Relaxed crystal structures

Ag2CdSiSe4 (Pmn21), relaxed in r2SCAN:
{"group": "Pmn2_1", "cell": {"a": 8.069, "b": 7.344, "c": 6.922}, "sites": [["Ag", "4b", 0.2411, 0.1797, 0], ["Cd", "2a", 0, 0.3603, 0.4743], ["Si", "2a", 0, 0.6757, 0.9795], ["Se", "2a", 0, 0.3868, 0.8613], ["Se", "2a", 0, 0.6831, 0.3094], ["Se", "4b", 0.2291, 0.8338, 0.8762]]}
